Relaxed structures: Si0.28125Ge0.71875/Si0.15625Ge0.84375 on Si0.25Ge0.75(110)

Each layer is strained to the substrate's lattice, and an alloy is one quasirandom cell.

A superlattice of the two layers (Ge100Si28), relaxed in r2SCAN:
128
Lattice="7.9139 0 0 0 11.192 0 0 0 31.6658" pbc="T T T"
Si 7.9 0.016 1.013
Ge 1.969 4.144 0.99
Si 5.943 4.191 0.998
Ge 3.977 5.551 0.991
Ge 7.892 5.584 1.024
Ge 1.943 9.815 0.989
Si 5.971 9.832 0.994
Ge 3.975 11.175 0.99
Si 0.013 1.386 2.94
Si 1.952 2.74 2.942
Ge 5.963 2.778 2.928
Ge 3.971 7.005 2.947
Ge 3.942 1.387 2.984
Si 7.902 7.01 2.955
Ge 1.951 8.378 2.954
Ge 5.966 8.437 2.957
Ge 7.886 0.028 4.934
Ge 1.96 4.158 4.883
Ge 5.953 4.181 4.921
Ge 3.958 5.576 4.922
Ge 7.912 5.616 4.894
Ge 1.995 9.818 4.926
Si 5.923 9.823 4.923
Si 3.986 11.171 4.923
Ge 3.971 1.369 6.877
Si 7.903 1.369 6.931
Ge 1.947 2.752 6.892
Ge 5.97 2.788 6.926
Ge 3.967 6.994 6.911
Ge 7.905 6.997 6.901
Ge 1.975 8.397 6.906
Ge 5.94 8.451 6.899
Si 7.892 0.021 8.874
Ge 1.969 4.157 8.898
Si 5.944 4.181 8.874
Ge 3.985 5.553 8.882
Ge 7.885 5.59 8.906
Ge 1.941 9.818 8.876
Si 5.973 9.824 8.874
Ge 3.982 11.164 8.878
Si 0.012 1.387 10.811
Si 1.95 2.742 10.835
Ge 5.963 2.778 10.809
Ge 3.972 7.004 10.841
Si 7.901 7.007 10.844
Ge 1.948 8.376 10.839
Ge 5.969 8.434 10.836
Ge 3.941 1.388 10.863
Ge 7.889 0.031 12.809
Ge 1.957 4.156 12.773
Ge 5.954 4.182 12.8
Ge 0.002 5.615 12.785
Ge 3.953 5.572 12.817
Ge 1.993 9.816 12.811
Si 5.924 9.824 12.797
Si 3.982 11.169 12.803
Ge 3.964 1.378 14.752
Si 7.91 1.379 14.807
Ge 1.95 2.771 14.791
Ge 5.966 2.78 14.793
Ge 3.96 6.984 14.814
Ge 7.91 6.989 14.801
Ge 1.977 8.401 14.794
Ge 5.936 8.426 14.751
Si 0 0.026 16.738
Ge 3.956 0.008 16.765
Ge 1.977 4.238 16.763
Ge 5.936 4.236 16.759
Si 3.959 5.599 16.762
Si 7.911 5.603 16.755
Ge 1.947 9.824 16.766
Ge 5.965 9.817 16.763
Ge 0.007 1.395 18.712
Ge 3.949 1.42 18.746
Ge 5.941 2.812 18.742
Ge 0.009 6.957 18.731
Ge 3.948 6.967 18.727
Ge 1.971 8.393 18.738
Ge 5.942 8.38 18.744
Ge 1.971 2.841 18.781
Ge 0.004 0.014 20.733
Ge 3.951 0.014 20.738
Ge 5.939 4.193 20.743
Ge 0.032 5.571 20.748
Ge 3.924 5.574 20.748
Ge 1.977 9.782 20.737
Ge 5.936 9.79 20.739
Si 1.974 4.171 20.78
Ge 3.925 1.436 22.726
Si 1.973 2.829 22.721
Ge 5.94 2.809 22.742
Ge 1.973 8.395 22.74
Ge 5.94 8.392 22.736
Ge 0.031 1.413 22.75
Ge 0.003 6.97 22.751
Ge 3.953 6.978 22.755
Si 0.008 0.021 24.709
Ge 3.947 0.02 24.71
Ge 1.978 4.223 24.689
Ge 5.935 4.246 24.717
Si 0.005 5.595 24.708
Si 3.951 5.595 24.705
Ge 1.949 9.821 24.713
Ge 5.963 9.826 24.715
Ge 0.006 1.394 26.675
Ge 3.95 1.417 26.701
Ge 1.973 2.838 26.721
Ge 5.94 2.811 26.695
Ge 0.01 6.96 26.674
Ge 3.947 6.968 26.664
Ge 1.974 8.394 26.685
Ge 5.94 8.384 26.698
Ge 0.001 0.01 28.692
Ge 3.956 0.014 28.693
Si 1.976 4.172 28.722
Ge 5.938 4.193 28.698
Ge 0.029 5.572 28.69
Ge 3.928 5.578 28.685
Ge 1.979 9.784 28.685
Ge 5.935 9.787 28.7
Ge 0.025 1.404 30.708
Ge 3.933 1.428 30.685
Si 1.971 2.811 30.657
Ge 5.943 2.818 30.708
Ge 3.96 6.989 30.684
Ge 7.912 6.979 30.683
Ge 1.971 8.392 30.682
Ge 5.944 8.417 30.718
